Relaxed structures from a DFT study of an N vacancy near the interface of Si3N4 on Si(111)

They can include metastable forms and reference structures, such as a clean host or a free molecule. Learned potentials proposed many of the starting structures, and made any amorphous part.

A periodic cell (H25N82Si172, net moment 1 μB), relaxed in r2SCAN:
279
Lattice="11.5491 0 0 0 13.3358 0 -0.9832 0.6514 26.3475" pbc="T T T"
Si 1.64 3.31 0.42
Si 7.449 6.466 0.441
Si 11.159 6.651 0.459
Si 3.633 6.892 0.551
Si 11.234 0.255 0.727
Si 5.293 3.545 0.677
Si 1.782 10.143 0.662
Si 5.689 10.174 0.716
Si 3.492 0.099 0.775
Si 9.317 10.199 0.928
Si 9.374 3.347 0.979
Si 7.518 0.161 1.149
Si 1.662 5.63 1.134
Si 11.317 8.964 1.261
Si 7.475 8.813 1.381
Si 3.5 2.32 1.53
Si 5.457 5.714 1.5
Si 3.686 9.063 1.455
Si 1.565 12.34 1.514
Si 5.49 12.37 1.545
Si 7.279 2.451 1.588
Si 9.342 5.626 1.583
Si 11.351 2.365 1.689
Si 9.443 12.375 1.816
Si 1.681 5.657 3.636
Si 11.329 8.988 3.716
Si 3.639 9.03 3.812
Si 7.451 8.954 3.785
Si 3.56 2.357 3.885
Si 7.391 2.401 3.929
Si 5.519 5.719 3.868
Si 9.361 5.686 3.921
Si 1.634 12.366 3.877
Si 5.498 12.386 3.887
Si 11.318 2.354 4.004
Si 9.434 12.362 4.093
Si 1.697 7.873 4.523
Si 3.572 4.59 4.612
Si 11.328 4.603 4.637
Si 9.401 7.923 4.615
Si 3.581 11.248 4.612
Si 7.427 11.22 4.604
Si 1.677 1.233 4.74
Si 5.489 1.267 4.698
Si 9.337 1.285 4.736
Si 7.423 4.605 4.707
Si 5.526 7.926 4.668
Si 11.337 11.179 4.697
Si 1.694 7.889 6.921
Si -0.252 4.591 7.007
Si 3.589 4.583 7.006
Si 5.516 7.936 7.023
Si 9.378 7.922 6.98
Si -0.232 11.249 7.033
Si 3.595 11.26 6.956
Si 7.413 11.258 6.977
Si 1.681 1.257 7.086
Si 5.513 1.276 7.05
Si 9.34 1.27 7.087
Si 7.443 4.602 7.051
Si 1.694 10.124 7.718
Si 9.35 10.155 7.716
Si 1.656 3.497 7.846
Si -0.235 6.809 7.753
Si 3.603 6.791 7.796
Si 7.435 6.826 7.793
Si 5.497 10.167 7.801
Si -0.262 13.498 7.837
Si 3.612 13.457 7.799
Si 5.529 3.499 7.858
Si 9.359 3.485 7.86
Si 7.405 13.476 7.859
Si 1.689 10.168 10.042
Si 9.344 10.166 10.038
Si -0.235 6.806 10.102
Si 7.412 6.822 10.144
Si 3.628 13.458 10.134
Si 1.643 3.511 10.225
Si 5.563 3.505 10.248
Si 9.342 3.47 10.239
Si 3.623 6.776 10.169
Si 5.491 10.18 10.167
Si -0.26 13.542 10.207
Si 7.394 13.478 10.256
Si -0.256 9.066 10.712
Si 3.606 2.354 10.838
Si 3.555 9.014 10.844
Si 7.437 9.057 10.848
Si 9.352 5.731 10.872
Si 1.688 12.387 10.874
Si 9.365 12.358 10.874
Si 1.678 5.748 11.011
Si -0.284 2.434 11.117
Si 5.543 5.719 11.115
Si 5.468 12.357 11.119
Si 7.438 2.343 11.164
Si -0.286 9.084 12.999
Si 3.592 2.361 13.136
Si 9.346 5.811 13.191
Si 3.469 9.052 13.159
Si 7.385 9.088 13.169
Si 9.368 12.351 13.194
Si 1.662 12.46 13.212
Si 1.766 5.814 13.402
Si 7.452 2.314 13.645
Si -0.311 2.575 13.553
Si 5.583 5.746 13.566
Si 5.391 12.327 13.564
Si 9.354 8.055 13.876
Si -0.213 11.261 13.876
Si 1.651 1.374 14.034
Si 5.422 8.105 14.027
Si 7.442 11.257 14.027
Si 3.63 4.49 14.099
Si 1.519 8.072 14.08
Si -0.261 5.045 14.204
Si 3.376 11.133 14.177
Si 9.512 1.074 14.283
Si 7.623 4.668 14.343
Si 5.296 1.223 14.352
H 7.636 11.062 15.497
N 9.668 8.234 15.594
N 0.123 11.232 15.618
N 1.935 1.469 15.744
N 3.509 3.899 15.707
N 5.369 8.721 15.651
H 7.064 2.168 15.794
N -0.551 5.888 15.82
N 1.027 8.447 15.803
N 2.982 10.475 15.822
N 9.808 13.584 15.841
N 8.079 4.829 16.04
H 9.353 9.127 15.965
N 4.757 1.254 16.088
H 6.123 8.38 16.245
Si 3.316 2.263 16.329
Si -0.434 7.632 16.316
Si 1.309 10.127 16.322
H 1.508 0.795 16.386
H -0.306 3.195 16.642
Si 9.709 5.026 16.635
Si 4.281 9.601 16.648
Si -0.616 12.407 16.644
N 7.146 2.264 16.806
N 10.267 3.401 16.824
Si 8.736 13.367 17.189
Si 7.098 3.956 17.266
Si 4.012 4.417 17.293
N 7.013 13.032 17.3
Si 5.93 1.178 17.391
N 5.622 4.625 17.515
H 3.218 7.658 17.538
H 8.171 7.88 17.535
H 3.481 12.498 17.592
H 1.995 5.494 17.685
N 5.18 10.616 17.701
N 9.643 11.91 17.656
N 0.612 13.088 17.702
N 3.637 8.541 17.821
N 3.23 2.897 17.911
N 10.83 8.178 18.047
N 0.967 10.435 18.018
N 2.936 5.564 18.057
Si 6.567 11.545 18.088
H 0.274 0.591 18.169
N 9.573 5.827 18.159
Si 9.646 2.72 18.259
N 9.377 1.048 18.412
Si 9.266 7.453 18.398
N 7.806 10.394 18.545
N 3.174 12.217 18.519
N 8.183 3.622 18.635
Si 1.506 11.982 18.699
H 10.126 5.417 18.904
N 5.134 1.472 19.033
Si 0.071 9.368 19.04
H 0.162 3.533 19.102
Si 9.22 11.229 19.136
Si 4.394 11.2 19.182
Si 4.409 8.422 19.335
N -0.572 2.895 19.384
N 6.1 8.142 19.394
Si 3.763 2.575 19.463
N 5.817 12.11 19.535
H 7.337 1.108 19.566
Si 7.321 9.277 19.688
Si 3.071 5.613 19.769
Si 8.696 0.679 19.928
H 1.628 1.877 20.017
N 8.465 7.805 19.99
N 10.319 10.171 20.004
Si 7.83 4.197 20.171
N 3.69 7.164 20.188
Si 5.542 13.637 20.218
N 4.073 4.189 20.27
N 6.637 5.432 20.27
N 4.078 9.872 20.282
N 8.572 12.344 20.311
N 1.166 9.047 20.356
N 1.431 12.022 20.428
N 2.5 1.958 20.539
Si 6.83 7.032 20.469
N 1.512 6.136 20.551
H 9.069 7.905 20.814
N 9.329 4.52 20.93
Si 2.174 7.734 20.851
Si 10.415 3.154 20.963
N 9.206 1.819 21.128
N 6.812 3.259 21.232
Si 5.534 4.426 21.189
N 7.17 9.954 21.222
Si 1.342 10.559 21.375
N 4.305 13.12 21.36
N 6.566 0.684 21.592
Si 2.65 12.708 21.622
Si 7.717 11.567 21.716
N 0.372 3.889 21.767
Si 10.2 10.11 21.784
Si 0.697 5.554 21.932
Si 7.648 1.967 21.957
Si 3.722 9.763 22.053
N 6.547 7.361 22.151
Si 2.245 1.632 22.262
N 2.71 11.092 22.345
N 2.682 8.367 22.388
Si 9.493 4.991 22.536
N -0.805 6.186 22.549
Si 6.564 8.988 22.545
N 0.133 10.46 22.525
N 9.097 11.166 22.599
Si 5.475 13.198 22.625
N 5.205 5.007 22.828
N 9.609 8.692 22.753
N 6.505 11.913 23.004
N 0.721 1.724 23.143
H 2.685 5.561 23.073
N 5.046 9.585 23.063
N 3.393 2.578 23.305
N 8.097 5.461 23.309
N 1.75 5.914 23.279
Si 0.193 3.359 23.407
N 10.037 3.54 23.391
Si 6.504 6.101 23.372
N 7.905 1.856 23.644
Si 10.492 7.47 23.649
Si 1.984 7.58 23.777
Si 8.887 9.913 23.785
Si 4.474 3.852 23.948
N 0.423 8.216 24.143
N 7.264 9.537 24.075
Si 5.933 10.674 24.071
N 5.038 13.921 24.108
Si 0.179 9.951 24.178
Si 6.471 1.535 24.559
Si 9.19 2.624 24.576
Si 3.603 1.45 24.66
N 5.762 3.043 24.759
Si 0.597 1.567 24.864
N 10.155 10.162 24.902
Si 8.388 5.671 24.993
H 3.923 8.011 24.962
H 2 11.234 24.973
N 0.711 3.353 25.093
H 6.434 3.724 25.112
N 6.762 6.414 25.138
N 9.692 6.862 25.124
N 2.985 7.679 25.164
H 4.944 12.259 25.241
N 10.378 1.392 25.336
H 3.292 5.435 25.287
N 1.119 10.834 25.272
H 10.113 11.088 25.312
N 2.111 0.794 25.354
N 3.903 4.629 25.352
N 5.057 11.253 25.389
N 8.596 4.003 25.578
H 7.745 13.35 25.618
H 8.13 11.261 25.846
N 7.186 0.816 25.889

A periodic cell (H25N82Si172, charge +3), relaxed in r2SCAN:
279
Lattice="11.5491 0 0 0 13.3358 0 -0.9832 0.6514 26.3475" pbc="T T T"
Si 1.657 3.383 0.494
Si 7.519 6.527 0.452
Si 11.219 6.711 0.492
Si 3.677 7.003 0.588
Si 11.272 0.301 0.675
Si 1.791 10.209 0.657
Si 5.709 10.203 0.733
Si 3.584 0.189 0.824
Si 5.31 3.741 0.818
Si 9.469 3.373 0.902
Si 9.339 10.252 0.935
Si 7.552 0.194 1.187
Si 1.72 5.706 1.166
Si 11.341 9.023 1.299
Si 7.508 8.864 1.398
Si 3.692 9.152 1.497
Si 1.624 12.418 1.478
Si 3.539 2.411 1.581
Si 7.374 2.524 1.6
Si 9.401 5.656 1.564
Si 5.522 5.889 1.581
Si 5.54 12.4 1.586
Si 11.394 2.388 1.699
Si 9.501 12.429 1.817
Si 1.717 5.709 3.659
Si 11.354 9.034 3.737
Si 7.477 8.994 3.802
Si 3.653 9.083 3.847
Si 3.591 2.418 3.928
Si 7.432 2.447 3.947
Si 9.397 5.709 3.913
Si 5.553 5.79 3.934
Si 1.663 12.424 3.865
Si 5.52 12.423 3.92
Si 11.342 2.389 4.013
Si 9.463 12.408 4.096
Si 1.717 7.919 4.547
Si 3.601 4.649 4.642
Si 11.361 4.638 4.635
Si 9.426 7.953 4.61
Si 3.594 11.298 4.627
Si 7.458 11.261 4.608
Si 1.703 1.278 4.747
Si 5.52 1.311 4.702
Si 9.368 1.322 4.75
Si 7.459 4.651 4.719
Si 5.548 7.994 4.704
Si 11.368 11.229 4.693
Si 1.709 7.921 6.941
Si -0.236 4.62 7.005
Si 3.606 4.622 7.029
Si 9.395 7.948 6.977
Si -0.213 11.288 7.031
Si 3.603 11.3 6.968
Si 7.431 11.293 6.98
Si 1.695 1.29 7.093
Si 5.532 1.314 7.056
Si 9.354 1.303 7.098
Si 7.463 4.636 7.061
Si 5.53 7.98 7.051
Si 1.704 10.158 7.719
Si 9.368 10.185 7.7
Si -0.249 0.195 7.837
Si 1.667 3.528 7.844
Si -0.224 6.834 7.75
Si 3.618 6.827 7.812
Si 7.451 6.86 7.796
Si 5.51 10.211 7.804
Si 3.627 13.495 7.8
Si 5.547 3.534 7.86
Si 9.376 3.517 7.858
Si 7.418 13.507 7.858
Si 1.688 10.191 10.04
Si 9.348 10.188 10.023
Si -0.234 6.821 10.098
Si 7.42 6.844 10.146
Si 3.63 13.484 10.134
Si 1.64 3.532 10.22
Si 5.567 3.533 10.247
Si 9.342 3.492 10.233
Si 3.63 6.796 10.182
Si 5.492 10.208 10.166
Si -0.26 13.566 10.207
Si 7.391 13.499 10.251
Si -0.258 9.082 10.69
Si 3.606 2.382 10.82
Si 3.555 9.038 10.831
Si 7.44 9.082 10.831
Si 9.354 5.746 10.87
Si 1.687 12.409 10.864
Si 9.362 12.381 10.856
Si 1.679 5.764 11.001
Si 7.438 2.363 11.148
Si -0.29 2.457 11.106
Si 5.556 5.74 11.121
Si 5.465 12.379 11.114
Si -0.307 9.077 12.973
Si 3.575 2.385 13.114
Si 3.451 9.053 13.142
Si 7.377 9.096 13.148
Si 9.349 5.802 13.191
Si 9.34 12.352 13.174
Si 1.637 12.469 13.2
Si 1.754 5.8 13.389
Si -0.335 2.571 13.543
Si 7.434 2.321 13.623
Si 5.602 5.751 13.579
Si 5.372 12.332 13.557
Si -0.245 11.255 13.834
Si 9.334 8.043 13.854
Si 1.633 1.388 14.002
Si 1.497 8.053 14.04
Si 5.414 8.113 13.996
Si 7.422 11.258 14.021
Si 3.636 4.51 14.086
Si -0.268 5.018 14.204
Si 3.346 11.139 14.153
Si 9.48 1.073 14.262
Si 5.274 1.238 14.31
Si 7.647 4.647 14.358
H 7.627 11.067 15.492
N 9.642 8.191 15.579
N 5.359 8.764 15.612
N 0.052 11.198 15.591
N 1.897 1.505 15.721
N 3.511 3.924 15.703
H 7.143 2.073 15.787
N -0.548 5.826 15.848
N 0.994 8.409 15.776
N 2.92 10.468 15.805
H 9.36 9.097 15.945
N 9.764 13.611 15.857
N 4.726 1.282 16.055
N 8.15 4.713 16.068
H 6.145 8.486 16.197
H 1.515 0.781 16.331
Si 3.282 2.289 16.295
Si -0.46 7.578 16.281
Si 1.249 10.09 16.255
Si 4.221 9.582 16.588
Si 10.857 12.387 16.586
H -0.25 3.069 16.743
Si 9.762 4.941 16.702
N 7.191 2.161 16.805
N 10.404 3.377 17.103
Si 8.688 13.404 17.198
Si 5.886 1.148 17.327
Si 7.139 3.857 17.264
Si 4.03 4.401 17.284
N 6.968 13.005 17.295
H 3.183 7.626 17.462
H 8.124 7.775 17.511
N 5.648 4.494 17.552
N 5.087 10.645 17.645
N 0.596 13.053 17.621
H 2.027 5.465 17.654
N 9.6 11.913 17.658
N 3.618 8.494 17.767
N 3.171 2.905 17.896
N 10.787 8.12 18.021
N 0.927 10.363 17.975
H 0.273 0.552 18.108
N 2.954 5.554 18.062
Si 6.518 11.526 18.052
N 9.571 5.759 18.215
Si 9.682 2.659 18.449
Si 9.232 7.387 18.373
N 9.327 0.998 18.512
N 7.739 10.349 18.499
H 3.46 13.014 18.52
N 8.175 3.54 18.678
Si 1.294 11.893 18.657
H 10.263 5.462 18.895
N 5.022 1.42 18.971
Si 0.006 9.301 19.006
N 3.055 12.2 18.994
Si 9.162 11.174 19.103
Si 4.42 11.07 19.165
N 6.092 8.054 19.33
Si 4.407 8.316 19.26
Si 3.712 2.577 19.431
H 7.168 0.95 19.505
N 5.745 12.08 19.525
H -0.021 3.508 19.645
Si 7.288 9.211 19.637
N -0.643 2.717 19.785
Si 3.037 5.603 19.77
Si 8.523 0.556 19.936
H 1.552 1.87 20.026
N 8.435 7.757 19.973
N 10.253 10.102 19.983
Si 7.731 4.168 20.153
N 3.672 7.136 20.194
N 4.117 9.756 20.21
Si 5.483 13.637 20.167
N 3.99 4.168 20.329
N 6.564 5.402 20.285
N 1.111 9.025 20.323
N 8.47 12.241 20.308
N 1.048 12.005 20.366
N 2.435 1.927 20.544
Si 6.806 6.997 20.462
N 1.504 6.134 20.598
Si 2.153 7.746 20.837
H 9.042 7.884 20.791
Si 2.713 12.416 20.854
N 9.22 4.434 20.969
N 8.909 1.609 21.234
Si 9.995 2.893 21.221
N 6.681 3.208 21.174
Si 5.471 4.411 21.219
N 7.102 9.872 21.179
Si 1.198 10.531 21.327
N 4.132 13.207 21.297
N 6.387 0.646 21.589
Si 7.657 11.453 21.694
Si 10.156 10.036 21.775
Si 3.714 9.732 21.944
Si 7.391 1.921 21.982
N 2.701 11.101 21.971
Si 2.064 2.54 22.141
N 0.999 3.922 22.088
Si 0.934 5.6 22.103
N 6.52 7.317 22.148
N 2.646 8.432 22.356
Si 9.519 5.03 22.489
Si 6.498 8.946 22.521
N 0.079 10.433 22.537
Si 5.317 13.082 22.541
N 9.03 11.06 22.582
N -0.665 6.053 22.652
N 9.619 8.592 22.75
N 5.319 4.946 22.921
N 6.419 11.857 22.929
N 4.985 9.576 23.023
N 10.08 3.357 23.087
N 0.853 1.742 23.179
N 3.421 2.792 23.218
H 2.877 5.751 23.22
N 8.193 5.52 23.327
N 1.929 6.069 23.416
Si 6.579 6.108 23.412
Si 0.233 3.375 23.506
N 7.66 2.005 23.68
Si 10.559 7.433 23.688
Si 2.063 7.724 23.835
Si 8.851 9.812 23.777
Si 4.452 3.973 24.046
N 7.209 9.487 24.047
N 4.913 13.801 24.001
Si 5.889 10.635 24.054
N 0.456 8.245 24.164
Si 0.133 9.962 24.199
Si 3.675 1.568 24.432
Si 9.166 2.585 24.5
Si 6.324 1.391 24.583
Si 0.695 1.61 24.893
N 10.103 10.115 24.895
H 1.964 11.271 24.945
N 5.119 2.602 25.039
Si 8.463 5.699 25.029
H 3.922 8.414 25.049
N 10.385 1.382 25.242
N 0.651 3.404 25.16
N 6.832 6.433 25.153
N 9.762 6.878 25.159
N 3.077 7.873 25.204
N 1.076 10.893 25.249
H 4.79 12.186 25.176
H 3.707 5.774 25.336
H 10.015 11.032 25.315
N 2.326 1.039 25.378
N 4.025 4.813 25.443
N 5.015 11.21 25.372
N 8.754 3.999 25.484
H 7.698 13.262 25.64
H 8.138 11.288 25.842
N 7.079 0.695 25.872
H 5.285 2.906 26.016

A periodic cell (H25N82Si172, charge +1), relaxed in r2SCAN:
279
Lattice="11.5491 0 0 0 13.3358 0 -0.9832 0.6514 26.3475" pbc="T T T"
Si 7.495 6.586 0.445
Si 1.634 3.247 0.483
Si 11.221 6.737 0.501
Si 3.638 7.011 0.604
Si 1.789 10.284 0.628
Si 11.091 0.381 0.657
Si 5.697 10.216 0.73
Si 3.669 0.206 0.828
Si 5.317 3.759 0.823
Si 9.439 3.436 0.917
Si 9.343 10.285 0.936
Si 7.522 0.169 1.139
Si 1.703 5.64 1.128
Si 1.549 12.56 1.248
Si 11.35 9.058 1.288
Si 7.509 8.899 1.39
Si 3.665 9.183 1.49
Si 3.559 2.417 1.588
Si 7.367 2.518 1.593
Si 9.376 5.707 1.569
Si 5.509 5.914 1.576
Si 5.545 12.387 1.633
Si 11.344 2.413 1.725
Si 9.454 12.455 1.846
Si 1.704 5.706 3.633
Si 11.352 9.057 3.728
Si 1.652 12.442 3.712
Si 7.468 9.008 3.8
Si 3.644 9.104 3.841
Si 3.586 2.418 3.927
Si 7.423 2.447 3.94
Si 9.385 5.734 3.913
Si 5.542 5.799 3.928
Si 11.326 2.401 4.025
Si 5.521 12.415 3.95
Si 9.434 12.411 4.112
Si 1.71 7.921 4.527
Si 11.348 4.649 4.634
Si 3.589 4.651 4.631
Si 9.423 7.973 4.607
Si 3.554 11.327 4.602
Si 7.449 11.261 4.645
Si 1.691 1.258 4.713
Si 5.514 1.314 4.705
Si 7.45 4.656 4.708
Si 5.537 8.004 4.696
Si -0.168 11.266 4.654
Si 9.355 1.327 4.757
Si 1.704 7.926 6.925
Si 3.59 11.307 6.946
Si -0.243 4.631 7.001
Si 3.599 4.627 7.018
Si 5.524 7.986 7.044
Si 9.391 7.96 6.973
Si -0.213 11.298 6.998
Si 7.423 11.289 7.003
Si 1.689 1.29 7.062
Si 5.527 1.315 7.056
Si 9.345 1.307 7.1
Si 7.457 4.641 7.051
Si -0.228 6.843 7.749
Si 1.697 10.164 7.708
Si 9.374 10.195 7.7
Si -0.251 0.199 7.828
Si 1.66 3.526 7.828
Si 3.612 6.83 7.806
Si 7.447 6.865 7.789
Si 5.492 10.215 7.804
Si 3.616 13.497 7.792
Si 5.541 3.538 7.854
Si 9.37 3.523 7.856
Si 7.411 13.509 7.866
Si 1.685 10.192 10.03
Si 9.352 10.191 10.02
Si -0.235 6.825 10.095
Si 7.419 6.845 10.139
Si 3.627 13.485 10.127
Si 1.638 3.531 10.206
Si 5.566 3.533 10.241
Si 9.34 3.495 10.23
Si 3.628 6.796 10.177
Si 5.485 10.207 10.163
Si -0.26 13.566 10.199
Si 7.389 13.5 10.255
Si -0.257 9.084 10.692
Si 3.604 2.383 10.818
Si 3.549 9.037 10.829
Si 7.439 9.084 10.824
Si 9.354 5.748 10.873
Si 1.685 12.409 10.863
Si 9.363 12.382 10.858
Si 1.677 5.761 10.998
Si 7.437 2.366 11.15
Si -0.29 2.457 11.103
Si 5.556 5.739 11.117
Si 5.461 12.378 11.113
Si -0.303 9.075 12.973
Si 3.579 2.384 13.113
Si 3.451 9.046 13.139
Si 7.379 9.092 13.142
Si 9.352 5.799 13.195
Si 9.345 12.349 13.175
Si 1.641 12.464 13.2
Si 1.754 5.793 13.387
Si -0.33 2.567 13.542
Si 7.44 2.32 13.626
Si 5.609 5.743 13.576
Si 5.373 12.329 13.555
Si -0.24 11.251 13.838
Si 9.338 8.041 13.851
Si 1.64 1.384 14.006
Si 1.497 8.046 14.04
Si 5.417 8.102 13.988
Si 7.425 11.253 14.018
Si 3.639 4.509 14.089
Si -0.267 5.013 14.213
Si 3.348 11.131 14.155
Si 9.487 1.069 14.266
Si 5.282 1.237 14.307
Si 7.658 4.642 14.373
H 7.63 11.056 15.487
N 9.645 8.186 15.575
N 5.355 8.739 15.608
N 0.057 11.191 15.593
N 1.909 1.502 15.723
N 3.515 3.928 15.706
H 7.159 2.075 15.796
N 0.993 8.399 15.774
N 2.921 10.453 15.802
N -0.545 5.818 15.857
H 9.358 9.087 15.949
N 9.774 13.611 15.858
N 4.738 1.284 16.047
N 8.169 4.699 16.08
H 6.13 8.445 16.2
H 1.516 0.79 16.34
Si 3.294 2.289 16.296
Si -0.461 7.57 16.285
Si 1.25 10.078 16.258
Si 4.22 9.561 16.585
Si 10.86 12.382 16.589
Si 9.779 4.926 16.728
N 7.204 2.153 16.815
H -0.226 3.064 16.777
N 10.429 3.372 17.139
Si 8.696 13.409 17.203
Si 5.894 1.14 17.326
Si 7.155 3.848 17.283
Si 4.035 4.399 17.295
N 6.974 12.994 17.274
N 5.658 4.49 17.539
H 3.166 7.612 17.469
H 8.135 7.748 17.503
N 5.091 10.623 17.631
N 9.601 11.907 17.65
N 0.601 13.04 17.625
H 2.02 5.428 17.665
N 3.615 8.477 17.764
N 3.185 2.901 17.893
N 10.788 8.112 18.017
N 0.933 10.343 17.976
Si 6.523 11.512 18.03
H 0.263 0.523 18.129
N 2.942 5.538 18.078
N 9.584 5.752 18.234
Si 9.236 7.377 18.384
N 9.346 0.99 18.52
Si 9.706 2.654 18.492
N 7.744 10.335 18.48
H 3.462 12.996 18.513
N 8.195 3.539 18.692
Si 1.302 11.873 18.656
N 5.023 1.407 18.949
H 10.237 5.434 18.943
Si 0.011 9.283 19.013
N 3.059 12.176 18.98
Si 9.164 11.166 19.096
Si 4.425 11.049 19.155
N 6.084 8.045 19.321
Si 4.393 8.299 19.265
Si 3.722 2.578 19.435
H 7.18 0.946 19.452
N 5.747 12.065 19.492
Si 7.279 9.21 19.627
H -0.007 3.48 19.719
N -0.647 2.7 19.837
Si 3.025 5.574 19.796
Si 8.515 0.555 19.94
H 1.579 1.848 20.045
N 8.437 7.763 19.967
N 10.258 10.095 19.973
Si 5.481 13.616 20.137
Si 7.746 4.157 20.175
N 3.645 7.121 20.189
N 4.116 9.742 20.208
N 4.015 4.17 20.31
N 6.589 5.405 20.286
N 1.108 8.981 20.328
N 8.469 12.233 20.288
N 1.057 11.974 20.359
N 2.464 1.957 20.547
Si 6.812 7 20.46
N 1.521 6.05 20.69
H 9.034 7.894 20.792
Si 2.132 7.689 20.877
Si 2.719 12.385 20.857
N 9.215 4.402 21.024
N 6.651 3.191 21.13
N 8.885 1.6 21.239
Si 5.48 4.421 21.215
N 7.101 9.879 21.162
Si 9.997 2.865 21.294
Si 1.203 10.5 21.326
N 4.141 13.181 21.268
N 6.415 0.61 21.528
Si 7.662 11.457 21.684
Si 10.156 10.033 21.773
Si 7.355 1.923 21.97
Si 3.713 9.704 21.952
N 2.703 11.073 21.97
N 6.518 7.343 22.128
Si 2.092 2.51 22.179
N 0.938 3.819 22.223
Si 0.917 5.499 22.206
N 2.647 8.401 22.371
Si 6.504 8.965 22.517
N 0.082 10.422 22.529
Si 5.342 13.078 22.504
Si 9.537 4.991 22.551
N 9.037 11.066 22.566
N -0.673 6.043 22.678
N 9.613 8.602 22.741
N 5.337 4.983 22.904
N 6.418 11.843 22.901
N 4.987 9.576 23.026
N 1.008 1.565 23.19
N 3.481 2.841 23.192
N 10.064 3.296 23.151
N 8.2 5.573 23.325
H 2.854 5.689 23.339
Si 6.581 6.147 23.4
N 1.913 6.039 23.487
N 7.549 2.097 23.643
Si 0.221 3.074 23.642
Si 10.547 7.434 23.682
Si 8.858 9.831 23.777
Si 2.052 7.702 23.86
N 4.967 13.842 23.92
Si 4.495 4.009 24.045
N 7.215 9.51 24.038
Si 5.887 10.652 24.055
N 0.446 8.237 24.152
Si 0.144 9.952 24.195
Si 3.799 1.629 24.398
Si 6.324 1.379 24.571
Si 8.973 2.667 24.564
Si 0.941 1.061 24.942
N 10.115 10.144 24.884
H 1.967 11.295 24.907
N 5.178 2.653 25.013
Si 8.425 5.799 25.031
N 6.8 6.532 25.126
H 3.88 8.462 25.077
N 9.735 6.952 25.165
N 3.066 7.872 25.222
N 1.136 10.821 25.234
H 4.823 12.219 25.191
N 0.61 3.143 25.259
H 3.737 5.804 25.347
H 10.034 11.075 25.277
N 2.657 1.019 25.414
N 9.608 1.419 25.427
N 4.058 4.844 25.443
N 4.99 11.227 25.36
N 8.641 4.139 25.5
H 8.001 13.897 25.691
H 8.15 11.306 25.849
N 6.972 13.878 25.824
H 5.312 2.916 26.003
